Relaxed crystal structures

MgZr (P-6m2), relaxed in r2SCAN:
{"group": "P-6m2", "cell": {"a": 3.052, "c": 5.528}, "sites": [["Zr", "1a", 0, 0, 0], ["Mg", "1d", "1/3", "2/3", 0.5]]}

ZrCu (P4/nmm), relaxed in r2SCAN:
{"group": "P4/nmm", "origin": 2, "cell": {"a": 3.295, "c": 6.38}, "sites": [["Zr", "2c", 0.25, 0.25, 0.6608], ["Cu", "2c", 0.25, 0.25, 0.0954]]}

ZrS (P-6m2), no spin, relaxed in r2SCAN:
{"group": "P-6m2", "cell": {"a": 3.455, "c": 3.462}, "sites": [["Zr", "1a", 0, 0, 0], ["S", "1d", "1/3", "2/3", 0.5]]}
